Relaxed crystal structures

Rb4PbTiO6 (Amm2), relaxed in r2SCAN+U:
{"group": "Amm2", "cell": {"a": 5.793, "b": 10.653, "c": 7.388}, "sites": [["Ti", "2a", 0, 0, 0.084], ["Pb", "2b", 0.5, 0, 0.9086], ["O", "2a", 0, 0, 0.3202], ["O", "2b", 0.5, 0, 0.6329], ["O", "8f", 0.2325, 0.1257, 0.004], ["Rb", "4d", 0, 0.3393, 0.1391], ["Rb", "4e", 0.5, 0.3352, 0.8438]]}

Tl4TiSnO6 (Pmn21), relaxed in r2SCAN+U:
{"group": "Pmn2_1", "cell": {"a": 3.896, "b": 12.758, "c": 9.952}, "sites": [["Ti", "2a", 0, 0.8535, 0.034], ["Sn", "2a", 0, 0.3464, 0.4745], ["O", "2a", 0, 0.7002, 0.9765], ["O", "2a", 0, 0.1877, 0.5306], ["O", "2a", 0, 0.9106, 0.1996], ["O", "2a", 0, 0.4068, 0.2936], ["O", "2a", 0, 0.9486, 0.9034], ["O", "2a", 0, 0.4455, 0.6243], ["Tl", "2a", 0, 0.0995, 0.2412], ["Tl", "2a", 0, 0.5959, 0.2771], ["Tl", "2a", 0, 0.6395, 0.6437], ["Tl", "2a", 0, 0.1449, 0.8517]]}

Cs4CoTiO6 (Amm2), relaxed in r2SCAN+U:
{"group": "Amm2", "cell": {"a": 6.097, "b": 12.894, "c": 7.012}, "sites": [["Cs", "4d", 0, 0.1543, 0], ["Cs", "4e", 0.5, 0.1528, 0.4174], ["Co", "2a", 0, 0, 0.5566], ["Ti", "2b", 0.5, 0, 0.8662], ["O", "4c", 0.2471, 0, 0.712], ["O", "4d", 0, 0.114, 0.421], ["O", "4e", 0.5, 0.1148, 0.0059]]}

Cs4CoTiO6 (C2/m), relaxed in r2SCAN+U:
{"group": "C2/m", "cell": {"a": 12.581, "b": 6.081, "c": 13.936, "beta": 91.13}, "sites": [["Ti", "4i", 0.7554, 0, 0.3225], ["Co", "4i", 0.2575, 0, 0.1742], ["O", "8j", 0.7272, 0.2534, 0.2475], ["O", "4i", 0.8916, 0, 0.3576], ["O", "4i", 0.3929, 0, 0.1461], ["O", "4i", 0.6746, 0, 0.425], ["O", "4i", 0.1763, 0, 0.0703], ["Cs", "4i", 0.9506, 0, 0.1449], ["Cs", "4i", 0.4392, 0, 0.3655], ["Cs", "4i", 0.6384, 0, 0.069], ["Cs", "4i", 0.1328, 0, 0.4262]]}

Cs2HgTiO4 (P21/m), relaxed in r2SCAN+U:
{"group": "P2_1/m", "cell": {"a": 6.093, "b": 6.191, "c": 8.514, "beta": 87.24}, "sites": [["Ti", "2e", 0.2233, 0.25, 0.2348], ["Hg", "2e", 0.6664, 0.25, 0.0133], ["O", "2e", 0.2052, 0.25, 0.4422], ["O", "2e", 0.9432, 0.25, 0.1636], ["O", "4f", 0.3855, 0.4897, 0.1679], ["Cs", "2e", 0.1808, 0.25, 0.7935], ["Cs", "2e", 0.7077, 0.25, 0.5039]]}

Rb4PbTiO6 (C2/m), relaxed in r2SCAN+U:
{"group": "I2/m", "cell": {"a": 7.382, "b": 10.689, "c": 11.57, "beta": 90.19}, "sites": [["Ti", "4i", 0.0869, 0, 0.115], ["Pb", "4i", 0.913, 0, 0.3671], ["O", "4i", 0.3239, 0, 0.1065], ["O", "4i", 0.6373, 0, 0.3587], ["O", "4g", 0, 0.1183, 0], ["O", "4h", 0, 0.1329, 0.5], ["O", "8j", 0.0114, 0.1252, 0.2353], ["Rb", "8j", 0.15, 0.3341, 0.1238], ["Rb", "8j", 0.8553, 0.3414, 0.374]]}

Tl4TiSnO6 (P21/m), relaxed in r2SCAN+U:
{"group": "P2_1/m", "cell": {"a": 12.722, "b": 3.875, "c": 9.958, "beta": 91.37}, "sites": [["Ti", "2e", 0.0949, 0.25, 0.0296], ["O", "2e", 0.942, 0.25, 0.9758], ["O", "2e", 0.1529, 0.25, 0.1977], ["O", "2e", 0.1921, 0.25, 0.9025], ["Sn", "2e", 0.6026, 0.25, 0.464], ["O", "2e", 0.4511, 0.25, 0.5488], ["O", "2e", 0.6627, 0.25, 0.2849], ["O", "2e", 0.6997, 0.25, 0.6179], ["Tl", "2e", 0.3422, 0.25, 0.2254], ["Tl", "2e", 0.8525, 0.25, 0.2582], ["Tl", "2e", 0.894, 0.25, 0.6484], ["Tl", "2e", 0.3918, 0.25, 0.8639]]}

Tl4TiSnO6 (P21/m), relaxed in r2SCAN+U:
{"group": "P2_1/m", "cell": {"a": 12.284, "b": 3.157, "c": 10.412, "beta": 89.94}, "sites": [["Ti", "2e", 0.106, 0.25, 0.0394], ["O", "2e", 0.9845, 0.25, 0.9026], ["O", "2e", 0.185, 0.75, 0.9514], ["O", "2e", 0.1932, 0.25, 0.1836], ["Sn", "2e", 0.6119, 0.75, 0.4603], ["O", "2e", 0.488, 0.75, 0.6053], ["O", "2e", 0.6928, 0.25, 0.5531], ["O", "2e", 0.7084, 0.75, 0.3053], ["Tl", "2e", 0.3519, 0.75, 0.2044], ["Tl", "2e", 0.862, 0.25, 0.286], ["Tl", "2e", 0.1247, 0.25, 0.3928], ["Tl", "2e", 0.6358, 0.75, 0.1025]]}

Tl4TiSnO6 (P-1), relaxed in r2SCAN+U:
{"group": "P-1", "cell": {"a": 12.618, "b": 3.205, "c": 10.128, "alpha": 89.63, "beta": 91.06, "gamma": 89.5}, "sites": [["Ti", "2i", 0.1067, 0.3216, 0.0301], ["O", "2i", 0.9901, 0.2714, 0.8974], ["O", "2i", 0.1795, 0.764, 0.9563], ["O", "2i", 0.1827, 0.2569, 0.193], ["Sn", "2i", 0.6114, 0.7465, 0.4696], ["O", "2i", 0.4867, 0.7485, 0.6069], ["O", "2i", 0.6896, 0.242, 0.5559], ["O", "2i", 0.6911, 0.7465, 0.2974], ["Tl", "2i", 0.3362, 0.7612, 0.1907], ["Tl", "2i", 0.8472, 0.2384, 0.2945], ["Tl", "2i", 0.0996, 0.757, 0.3496], ["Tl", "2i", 0.5984, 0.2533, 0.1475]]}

Tl4TiSnO6 (P21/c), relaxed in r2SCAN+U:
{"group": "P2_1/c", "cell": {"a": 6.402, "b": 12.66, "c": 10.088, "beta": 89.88}, "sites": [["Ti", "4e", 0.1171, 0.1121, 0.0249], ["Sn", "4e", 0.6229, 0.107, 0.0292], ["O", "4e", 0.1235, 0.9869, 0.899], ["O", "4e", 0.6254, 0.9875, 0.8906], ["O", "4e", 0.3595, 0.1812, 0.9475], ["O", "4e", 0.8855, 0.1839, 0.9471], ["O", "4e", 0.1237, 0.1828, 0.1888], ["O", "4e", 0.6241, 0.1923, 0.1992], ["Tl", "4e", 0.3716, 0.3422, 0.1971], ["Tl", "4e", 0.8767, 0.3407, 0.1933], ["Tl", "4e", 0.3715, 0.098, 0.348], ["Tl", "4e", 0.8748, 0.0943, 0.3439]]}
